Relaxed point defects in Zn2GeON2 (P63mc)

Each is one defect in a periodic cell, named by the atoms that it adds and removes. Nearby atoms may have rearranged, and its site needn't be the most stable one. Unless it was free, the lattice is the bulk crystal's, which may come from another functional.

One N vacancy (Ge18N35O18Zn36, net moment 1 μB), relaxed in r2SCAN:
107
Lattice="9.5828 0 -5.1912 -4.7914 8.299 -5.1912 4.7914 8.299 5.1912" pbc="T T T"
O 3.203 7.39 -8.356
O 6.363 7.378 -8.36
O 4.814 10.125 -8.351
Zn 4.783 6.421 -7.747
Zn 3.192 9.237 -7.745
Zn 6.452 9.226 -7.746
N 6.516 3.756 -5.938
N 0.012 9.065 -5.92
N 7.874 12.053 -5.946
N 1.508 6.392 -5.764
O 4.781 6.466 -5.763
O 6.369 9.216 -5.765
N 4.804 12.099 -5.767
N 8.068 6.393 -5.745
O 3.191 9.226 -5.733
Zn 1.573 10.169 -5.268
Zn 6.369 1.856 -5.182
Zn 4.793 4.584 -5.189
Ge 8.003 4.61 -5.206
Ge -0.007 7.329 -5.199
Zn 3.162 7.355 -5.152
Zn 6.406 7.364 -5.155
Zn -1.573 10.15 -5.17
Zn 8.014 10.144 -5.206
Zn 4.799 10.185 -5.153
Ge 6.393 12.917 -5.22
Zn 9.59 1.862 -5.144
Zn -3.176 7.362 -5.148
Zn 7.972 15.664 -5.149
N 6.529 12.834 -3.354
N 3.135 12.936 -3.354
N 1.731 4.525 -3.347
N 7.869 4.538 -3.339
N -0.05 7.418 -3.344
N 9.587 7.51 -3.34
N 3.291 1.895 -3.157
N 4.793 4.523 -3.155
O 3.156 7.434 -3.17
O 6.359 7.393 -3.175
O 4.718 10.145 -3.171
N -1.449 10.166 -3.154
N 8.06 10.184 -3.166
N 11.083 10.182 -3.16
N 0.051 12.778 -3.16
N 9.587 12.798 -3.167
N 6.309 1.908 -3.139
Ge 0.114 9.174 -2.652
Ge 1.691 11.916 -2.67
Ge 4.799 0.942 -2.61
Zn 0 3.705 -2.593
Ge 3.215 3.679 -2.61
Ge 6.38 3.699 -2.609
Zn 9.606 3.711 -2.598
Zn -1.613 6.412 -2.58
Zn 1.558 6.418 -2.592
Zn 11.177 6.433 -2.598
Zn 4.758 6.462 -2.565
Zn 7.996 6.455 -2.604
Zn 6.368 9.249 -2.569
Ge 9.573 9.228 -2.616
Zn 3.059 9.296 -2.586
Ge -1.536 11.955 -2.619
Zn 4.801 12.039 -2.599
Ge 8.005 11.971 -2.62
Ge 11.166 11.966 -2.615
Zn 6.368 14.737 -2.598
Zn 3.214 14.789 -2.59
N -0.01 9.055 -0.751
N 1.731 12.064 -0.765
N 7.865 12.054 -0.753
N 3.08 3.756 -0.748
N 6.529 3.774 -0.731
N 9.584 9.082 -0.749
O 1.596 0.917 -0.577
N 0.007 3.785 -0.56
N 1.508 6.392 -0.562
N 8.078 6.424 -0.583
N 11.098 6.406 -0.566
O 4.784 6.476 -0.587
O 3.161 9.234 -0.626
O 6.363 9.226 -0.589
O 12.788 9.218 -0.571
N 4.793 12.091 -0.569
N 3.274 14.7 -0.574
O 0 14.766 -0.584
Ge 1.596 4.61 -0.013
Zn 4.794 4.604 0.016
Ge 8.028 4.65 -0.017
Ge 0 7.351 -0.016
Zn 3.164 7.381 0.025
Zn 6.406 7.374 0.028
Ge 9.59 7.369 -0.022
Zn 7.998 10.149 0
Zn 1.54 10.17 0.003
Zn 4.764 10.165 0.021
Zn 0.017 12.882 -0.018
Ge 3.205 12.913 -0.022
Ge 6.379 12.907 -0.021
N 1.756 4.521 1.848
N 9.599 7.538 1.844
N 3.065 12.816 1.845
O 3.219 7.374 2.006
O 6.373 7.402 2.005
O 4.779 10.129 2.003
Zn 4.812 6.409 2.627
Zn 3.171 9.221 2.638
Zn 6.401 9.244 2.633
